Relaxed structures: Pnnm NiSb2(110) on Im-3m W(110)

2 cells of NiSb2(110) on 9 of W(110), with [001] along [1-12]; the film is strained by +0.7% and +0.5% in the plane and −0.3% along its normal. The learned potential PET-MAD placed the film on the substrate, for up to three pairs of terminations. DFT then relaxed up to 6 Å on each side of the interface, with the rest of the substrate held and the rest of the film rigid, and the same atoms of each slab alone.

The interface (12 Ni, 24 Sb and 54 W atoms), relaxed in r2SCAN+rVV10:
90
Lattice="0 7.7376 0 -8.2069 0 0 0 0 38.4" pbc="T T F"
W -7.294 1.292 7.461
W -4.559 1.292 7.461
W -1.823 1.292 7.461
W -8.206 3.872 7.461
W -5.47 3.872 7.461
W -2.735 3.872 7.461
W -6.382 6.451 7.461
W -3.647 6.451 7.461
W -0.911 6.451 7.461
W -8.206 0.001 9.612
W -5.47 0.001 9.612
W -2.734 0.001 9.612
W -6.382 2.58 9.612
W -3.646 2.58 9.612
W -0.911 2.58 9.612
W -7.294 5.16 9.612
W -4.558 5.16 9.612
W -1.823 5.16 9.612
W -7.295 1.29 11.84
W -4.559 1.29 11.84
W -1.824 1.29 11.84
W -5.471 3.869 11.84
W -2.736 3.869 11.84
W 0 3.869 11.84
W -6.383 6.448 11.84
W -3.647 6.448 11.84
W -0.912 6.448 11.84
W -8.206 0.006 14.067
W -5.472 0.005 14.065
W -2.729 0.005 14.07
W -6.382 2.592 14.072
W -3.639 2.593 14.069
W -0.909 2.594 14.069
W -7.296 5.164 14.074
W -4.555 5.168 14.077
W -1.817 5.166 14.078
W -7.309 1.318 16.281
W -4.544 1.314 16.268
W -1.805 1.299 16.303
W -8.193 3.888 16.344
W -5.47 3.893 16.31
W -2.703 3.886 16.32
W -6.401 6.466 16.306
W -3.635 6.461 16.308
W -0.906 6.461 16.326
W -5.543 0.056 18.397
W -3.622 2.573 18.418
W -2.739 0.047 18.526
W -0.005 0.02 18.508
W -6.391 2.598 18.485
W -4.503 5.214 18.502
W -0.88 2.611 18.584
W -7.256 5.202 18.598
W -1.797 5.181 18.598
Ni -7.269 3.483 20.749
Sb -4.8 3.479 20.695
Ni -6.982 7.248 20.734
Ni -2.881 1.536 20.784
Sb -4.517 7.318 20.8
Ni -3.055 5.373 20.887
Sb -1.263 7.222 21
Sb -1.44 3.529 21.218
Sb -6.93 1.511 22.434
Sb -6.967 5.378 22.472
Sb -4.079 1.546 23.166
Sb -4.13 5.384 23.245
Sb -1.351 7.343 24.22
Sb -1.351 3.474 24.265
Ni -7.968 1.525 24.749
Ni -3.852 3.457 24.833
Ni -7.977 5.41 24.776
Ni -3.857 7.343 24.812
Sb -6.36 3.464 25.35
Sb -6.36 7.333 25.35
Sb -3.64 1.53 26.476
Sb -3.64 5.398 26.476
Sb -0.858 1.529 27.106
Sb -0.858 5.398 27.106
Sb -6.3 3.462 28.337
Sb -6.3 7.331 28.337
Ni -4.683 1.527 28.72
Ni -0.614 3.464 28.684
Ni -4.683 5.396 28.72
Ni -0.614 7.332 28.684
Sb -3.117 3.46 29.47
Sb -3.117 7.329 29.47
Sb -0.458 1.53 30.376
Sb -0.458 5.399 30.376
Sb -5.766 1.516 30.972
Sb -5.766 5.385 30.972

The strained slab of Pnnm NiSb2(110) alone (12 Ni and 24 Sb atoms), relaxed in r2SCAN+rVV10:
36
Lattice="0 7.7376 0 -8.2069 0 0 0 0 24" pbc="T T F"
Sb -4.5 3.57 6.761
Sb -4.5 7.439 6.761
Ni -2.939 1.636 7.318
Ni -6.945 3.571 7.326
Ni -2.939 5.505 7.318
Ni -6.945 7.439 7.326
Sb -1.286 3.57 7.513
Sb -1.286 7.439 7.513
Sb -6.884 1.636 8.793
Sb -6.884 5.505 8.793
Sb -4.081 1.637 9.492
Sb -4.081 5.506 9.492
Sb -1.294 3.571 10.454
Sb -1.294 7.44 10.454
Ni -7.91 1.637 11.093
Ni -3.801 3.571 11.138
Ni -7.91 5.506 11.093
Ni -3.801 7.44 11.138
Sb -6.298 3.572 11.667
Sb -6.298 7.441 11.667
Sb -3.578 1.637 12.793
Sb -3.578 5.506 12.793
Sb -0.796 1.637 13.423
Sb -0.796 5.505 13.423
Sb -6.238 3.57 14.654
Sb -6.238 7.438 14.654
Ni -4.621 1.635 15.037
Ni -0.552 3.571 15.001
Ni -4.621 5.503 15.037
Ni -0.552 7.44 15.001
Sb -3.055 3.567 15.787
Sb -3.055 7.436 15.787
Sb -0.396 1.637 16.693
Sb -0.396 5.506 16.693
Sb -5.704 1.623 17.289
Sb -5.704 5.492 17.289

The interface (12 Ni, 24 Sb and 54 W atoms), relaxed in r2SCAN+rVV10:
90
Lattice="0 7.7376 0 -8.2069 0 0 0 0 38.4" pbc="T T F"
W -7.294 1.292 7.383
W -4.559 1.292 7.383
W -1.823 1.292 7.383
W -8.206 3.872 7.383
W -5.47 3.872 7.383
W -2.735 3.872 7.383
W -6.382 6.451 7.383
W -3.647 6.451 7.383
W -0.911 6.451 7.383
W -8.206 0.001 9.535
W -5.47 0.001 9.535
W -2.734 0.001 9.535
W -6.382 2.58 9.535
W -3.646 2.58 9.535
W -0.911 2.58 9.535
W -7.294 5.16 9.535
W -4.558 5.16 9.535
W -1.823 5.16 9.535
W -7.295 1.29 11.763
W -4.559 1.29 11.763
W -1.824 1.29 11.763
W -5.471 3.869 11.763
W -2.736 3.869 11.763
W 0 3.869 11.763
W -6.383 6.448 11.763
W -3.647 6.448 11.763
W -0.912 6.448 11.763
W -8.202 0.003 13.993
W -2.741 0.001 13.992
W -6.385 2.585 13.997
W -3.654 2.582 13.989
W -0.91 2.581 13.992
W -7.295 5.158 13.996
W -4.565 5.159 14
W -1.824 5.161 13.993
W -5.474 7.736 13.992
W -7.291 1.282 16.234
W -4.581 1.287 16.215
W -1.825 1.305 16.208
W -8.192 3.873 16.248
W -2.736 3.872 16.212
W -6.394 6.438 16.249
W -3.671 6.446 16.234
W -0.917 6.463 16.217
W -5.467 3.87 16.252
W -0.032 0.012 18.427
W -2.793 0.051 18.375
W -3.655 2.569 18.402
W -0.865 2.585 18.419
W -1.829 5.19 18.38
W -6.359 2.592 18.468
W -7.268 5.142 18.45
W -4.552 5.157 18.507
W -5.514 7.698 18.47
Sb -2.335 3.612 20.551
Sb -1.677 6.853 20.586
Sb -4.38 1.167 20.763
Sb -7.383 3.341 20.895
Sb -7.01 7.375 20.959
Sb -4.573 5.346 21.925
Ni -7.046 5.34 22.61
Ni -7.221 1.525 22.714
Ni -2.901 7.227 22.708
Ni -2.909 3.568 22.883
Sb -1.456 1.524 23.293
Sb -1.252 5.366 23.345
Sb -6.848 7.324 24.336
Sb -6.849 3.416 24.356
Sb -4.059 3.435 25.026
Sb -4.023 7.324 24.96
Sb -1.268 1.503 26.138
Sb -1.268 5.372 26.138
Ni -3.774 1.516 26.678
Ni -7.859 3.439 26.703
Ni -3.774 5.385 26.678
Ni -7.859 7.308 26.703
Sb -6.257 1.507 27.385
Sb -6.257 5.375 27.385
Sb -3.504 3.449 28.332
Sb -3.504 7.318 28.332
Sb -0.723 3.442 28.993
Sb -0.723 7.311 28.993
Sb -6.249 1.506 30.285
Sb -6.249 5.375 30.285
Ni -0.589 1.508 30.462
Ni -4.577 3.439 30.544
Ni -0.589 5.377 30.462
Ni -4.577 7.308 30.544
Sb -3.018 1.506 31.104
Sb -3.018 5.375 31.104

The strained slab of Pnnm NiSb2(110) alone (12 Ni and 24 Sb atoms), relaxed in r2SCAN+rVV10:
36
Lattice="0 7.7376 0 -8.2069 0 0 0 0 24" pbc="T T F"
Sb -1.889 0.035 6.679
Sb -1.888 3.038 6.678
Sb -7.164 3.445 7.345
Sb -7.165 7.362 7.345
Sb -4.517 5.405 8.212
Sb -4.517 1.536 8.316
Ni -2.948 3.468 8.951
Ni -7.09 5.404 8.992
Ni -2.948 7.341 8.951
Ni -7.002 1.535 9.052
Sb -1.323 1.536 9.351
Sb -1.398 5.405 9.408
Sb -6.859 3.491 10.603
Sb -6.859 7.316 10.603
Sb -4.042 3.484 11.188
Sb -4.042 7.332 11.188
Sb -1.318 1.529 12.349
Sb -1.318 5.397 12.349
Ni -3.824 1.542 12.888
Ni -7.909 3.465 12.913
Ni -3.824 5.411 12.888
Ni -7.909 7.334 12.913
Sb -6.307 1.532 13.596
Sb -6.307 5.401 13.596
Sb -3.554 3.475 14.543
Sb -3.554 7.343 14.543
Sb -0.773 3.467 15.204
Sb -0.773 7.336 15.204
Sb -6.299 1.532 16.496
Sb -6.299 5.401 16.496
Ni -0.639 1.534 16.672
Ni -0.639 5.402 16.672
Ni -4.627 3.465 16.754
Ni -4.627 7.333 16.754
Sb -3.068 1.532 17.315
Sb -3.068 5.401 17.315

The interface (12 Ni, 24 Sb and 54 W atoms), relaxed in r2SCAN+rVV10:
90
Lattice="0 7.7376 0 -8.2069 0 0 0 0 38.4" pbc="T T F"
W -7.294 1.292 7.303
W -4.559 1.292 7.303
W -1.823 1.292 7.303
W -8.206 3.872 7.303
W -5.47 3.872 7.303
W -2.735 3.872 7.303
W -6.382 6.451 7.303
W -3.647 6.451 7.303
W -0.911 6.451 7.303
W -8.206 0.001 9.454
W -5.47 0.001 9.454
W -2.734 0.001 9.454
W -6.382 2.58 9.454
W -3.646 2.58 9.454
W -0.911 2.58 9.454
W -7.294 5.16 9.454
W -4.558 5.16 9.454
W -1.823 5.16 9.454
W -7.295 1.29 11.682
W -4.559 1.29 11.682
W -1.824 1.29 11.682
W -5.471 3.869 11.682
W -2.736 3.869 11.682
W 0 3.869 11.682
W -6.383 6.448 11.682
W -3.647 6.448 11.682
W -0.912 6.448 11.682
W -5.479 -0.001 13.916
W -2.735 0.002 13.912
W -6.389 2.578 13.914
W -3.651 2.581 13.909
W -0.911 2.582 13.914
W -7.299 5.158 13.914
W -4.565 5.157 13.911
W -1.822 5.163 13.915
W -8.205 7.735 13.914
W -4.565 1.286 16.145
W -1.801 1.301 16.129
W -5.497 3.859 16.14
W -2.725 3.87 16.134
W -3.66 6.452 16.135
W -7.306 1.291 16.159
W -0.004 3.879 16.172
W -0.906 6.447 16.158
W -6.396 6.45 16.176
W -2.68 0.055 18.278
W -6.402 2.575 18.346
W -3.62 2.572 18.263
W -4.615 5.111 18.273
W -1.87 5.173 18.332
W -0.889 2.601 18.419
W -7.338 5.193 18.435
W -8.187 7.713 18.398
W -5.506 7.713 18.358
Sb -3.787 6.558 20.366
Sb -4.853 2.757 20.643
Sb -1.07 0.921 20.768
Sb -0.875 4.478 20.808
Ni -7.618 6.587 21.238
Ni -7.411 2.728 21.577
Ni -3.472 0.825 21.789
Ni -3.468 4.631 21.843
Sb -6.051 0.613 22.222
Sb -6.054 4.853 22.262
Sb -3.04 2.725 23.424
Sb -3.102 6.588 23.429
Sb -0.232 2.716 23.931
Sb -0.303 6.593 23.858
Sb -5.775 0.772 25.116
Sb -5.777 4.656 25.149
Ni -0.068 0.783 25.646
Ni -4.171 2.717 25.644
Ni -0.068 4.652 25.646
Ni -4.171 6.586 25.644
Sb -2.568 0.782 26.29
Sb -2.568 4.651 26.29
Sb -8.045 2.717 27.305
Sb -8.045 6.586 27.305
Sb -5.264 2.718 27.926
Sb -5.264 6.587 27.926
Sb -2.575 0.78 29.208
Sb -2.575 4.649 29.208
Ni -5.091 0.784 29.52
Ni -0.95 2.713 29.488
Ni -5.091 4.653 29.52
Ni -0.95 6.582 29.488
Sb -7.577 0.778 30.325
Sb -7.577 4.647 30.325
Sb -5.317 2.721 31.173
Sb -5.317 6.59 31.173

The strained slab of Pnnm NiSb2(110) alone (12 Ni and 24 Sb atoms), relaxed in r2SCAN+rVV10:
36
Lattice="0 7.7376 0 -8.2069 0 0 0 0 25.6" pbc="T T F"
Sb -3.193 6.597 7.29
Sb -4.71 2.728 7.564
Sb -0.871 0.776 8.204
Sb -0.87 4.678 8.205
Ni -7.311 2.728 8.842
Ni -3.397 0.806 8.923
Ni -3.396 4.65 8.923
Ni -7.586 6.597 8.927
Sb -5.88 0.655 9.347
Sb -5.88 4.8 9.347
Sb -3.097 2.728 10.549
Sb -3.211 6.597 10.545
Sb -0.279 2.729 11.072
Sb -0.413 6.598 11.138
Sb -5.824 0.801 12.26
Sb -5.825 4.657 12.26
Ni -0.127 0.795 12.82
Ni -4.231 2.728 12.817
Ni -0.127 4.664 12.82
Ni -4.231 6.597 12.817
Sb -2.627 0.793 13.464
Sb -2.627 4.662 13.464
Sb -8.105 2.728 14.479
Sb -8.105 6.597 14.479
Sb -5.323 2.729 15.099
Sb -5.323 6.598 15.099
Sb -2.635 0.792 16.381
Sb -2.635 4.661 16.381
Ni -5.15 0.796 16.693
Ni -1.009 2.724 16.661
Ni -5.15 4.665 16.693
Ni -1.009 6.593 16.661
Sb -7.636 0.79 17.498
Sb -7.636 4.658 17.498
Sb -5.376 2.732 18.346
Sb -5.376 6.601 18.346
